Relaxed structures: K0.5Ag0.5NbO3/BiScO3 on AgNbO3(001)

Each layer is strained to the substrate's lattice, and an alloy is one ordered cell. In a superlattice, the layers' middles were held while the interfaces relaxed.

Bulk K0.5Ag0.5NbO3, strained in its (001) plane, started from a⁻a⁻c⁺ tilts (K0.5Ag0.5NbO3), relaxed in r2SCAN:
{"group": "Cmcm", "cell": {"a": 7.856, "b": 7.856, "c": 7.98}, "sites": [["Ag", "4c", 0, 0.4976, 0.75], ["K", "4c", 0, 0.0035, 0.25], ["Nb", "8d", 0.25, 0.25, 0], ["O", "8e", 0.2299, 0, 0], ["O", "8f", 0, 0.27, 0.0233], ["O", "8g", 0.2275, 0.2553, 0.75]]}

Bulk K0.5Ag0.5NbO3, strained in its (001) plane, started from a⁻a⁻c⁻ tilts (K0.5Ag0.5NbO3), relaxed in r2SCAN:
{"group": "P2/c", "cell": {"a": 5.555, "b": 5.555, "c": 8.003, "beta": 90.0}, "sites": [["Ag", "2e", 0, 0, 0.25], ["K", "2f", 0.5, 0.5, 0.25], ["Nb", "2c", 0, 0.5, 0], ["Nb", "2d", 0.5, 0, 0], ["O", "2e", 0, 0.4997, 0.25], ["O", "2f", 0.5, 0.0002, 0.25], ["O", "4g", 0.2294, 0.2294, 0.9999], ["O", "4g", 0.2703, 0.2703, 0.5001]]}

Bulk BiScO3, strained in its (001) plane, started from a⁻a⁻c⁺ tilts (BiScO3), relaxed in r2SCAN:
{"group": "Pnma", "cell": {"a": 5.555, "b": 8.238, "c": 5.555}, "sites": [["Bi", "4c", 0.0368, 0.75, 0.4897], ["O", "4c", 0.0273, 0.25, 0.1104], ["O", "8d", 0.1907, 0.0558, 0.6874], ["Sc", "4a", 0, 0, 0]]}

Bulk BiScO3, strained in its (001) plane, started from a⁻a⁻c⁻ tilts (BiScO3), relaxed in r2SCAN:
{"group": "Imma", "cell": {"a": 5.555, "b": 8.304, "c": 5.555}, "sites": [["Bi", "4e", 0, 0.25, 0.4709], ["O", "4e", 0, 0.25, 0.8897], ["O", "8g", 0.25, 0.0699, 0.25], ["Sc", "4a", 0, 0, 0]]}

A superlattice of the two layers (6 Ag, 11 Bi, 7 K, 13 Nb, 72 O and 11 Sc atoms), relaxed in r2SCAN:
120
Lattice="5.555 0 0 0 5.555 0 0 0 48.5905" pbc="T T T"
O 1.737 4.462 0.023
Sc 5.541 5.524 0.038
O 3.838 1.229 0.463
O 4.315 3.934 0.549
O 0.533 0.192 2.11
Bi 5.474 2.537 2.13
O 2.211 2.919 2.108
Bi 2.743 5.286 2.075
O 3.875 1.108 3.67
O 4.524 3.833 3.721
Sc 2.792 2.768 4.147
Sc 5.531 0.004 4.151
O 1.77 4.532 4.542
O 1.034 1.739 4.574
Bi 2.717 0.203 6.191
O 3.389 2.63 6.2
Bi 0.047 2.981 6.186
O 4.938 5.41 6.198
O 1.041 1.718 7.778
O 1.736 4.496 7.778
Sc 0 0 8.238
Sc 2.777 2.777 8.238
O 3.819 1.059 8.698
O 4.514 3.837 8.698
O 0.613 0.152 10.298
Bi 5.498 2.573 10.298
O 2.164 2.929 10.298
Bi 2.835 5.35 10.298
O 3.819 1.059 11.897
O 4.514 3.837 11.897
Sc 0 0 12.357
Sc 2.777 2.777 12.357
O 1.041 1.718 12.817
O 1.736 4.496 12.817
Bi 2.72 0.205 14.417
O 3.391 2.626 14.417
Bi 0.057 2.982 14.417
O 4.942 5.403 14.417
O 1.033 1.736 16.029
O 1.742 4.508 16.007
Sc 5.529 5.552 16.431
Sc 2.803 2.787 16.462
O 3.861 1.088 16.948
O 4.546 3.827 16.883
O 0.571 0.271 18.485
Bi 5.52 2.512 18.488
O 2.193 2.823 18.477
Bi 2.758 5.379 18.585
O 3.831 1.082 20.082
Sc 2.676 2.765 20.544
O 4.521 3.8 20.523
Sc 0.038 0.035 20.561
O 1.709 4.512 20.605
O 0.946 1.795 20.938
Bi 5.385 3.063 22.401
K 2.742 0.12 22.588
O 3.135 2.806 22.714
O 5.399 5.347 22.729
O 1.331 1.469 24.483
O 1.557 4.258 24.591
Nb 0.013 0.122 24.688
O 4.07 1.227 24.717
Nb 2.812 2.874 24.697
O 4.375 3.969 24.919
O 0.146 0.117 26.677
O 2.599 2.681 26.676
Ag 0.097 2.811 26.694
K 2.834 5.537 26.669
O 4.277 4.053 28.468
O 4.033 1.246 28.642
Nb 0.117 0.016 28.67
Nb 2.904 2.769 28.655
O 1.504 4.277 28.673
O 1.251 1.525 28.865
O 2.938 2.868 30.643
O 5.458 5.391 30.648
K 2.788 0.014 30.654
Ag 0.03 2.812 30.664
O 1.278 1.5 32.444
Nb 0 0 32.63
O 4.054 1.277 32.63
Nb 2.777 2.777 32.63
O 1.501 4.278 32.63
O 4.277 4.055 32.816
O 0.095 0.154 34.625
O 2.623 2.682 34.625
Ag 0.013 2.764 34.625
K 2.797 5.535 34.625
O 4.277 4.055 36.434
Nb 0 0 36.62
O 4.054 1.277 36.62
Nb 2.777 2.777 36.62
O 1.501 4.278 36.62
O 1.278 1.5 36.807
K 2.758 0.02 38.615
Ag 5.542 2.791 38.615
O 2.932 2.873 38.615
O 5.46 5.401 38.615
O 1.248 1.547 40.401
O 4.044 1.302 40.62
Nb 2.761 2.694 40.555
O 1.533 4.316 40.609
Nb 0.011 5.457 40.667
O 4.266 4.066 40.811
O 0.121 0.164 42.586
Ag 0.002 2.725 42.6
O 2.58 2.673 42.61
K 2.8 5.534 42.606
O 4.321 4 44.347
Nb 2.798 2.857 44.504
O 4.037 1.236 44.581
O 1.538 4.258 44.649
Nb 5.546 0.088 44.695
O 1.297 1.485 44.83
K 2.749 0.082 46.6
O 3.084 2.849 46.645
Ag 5.544 2.853 46.62
O 5.39 5.336 46.555
O 1.106 1.748 48.378
Nb 2.704 2.783 48.509
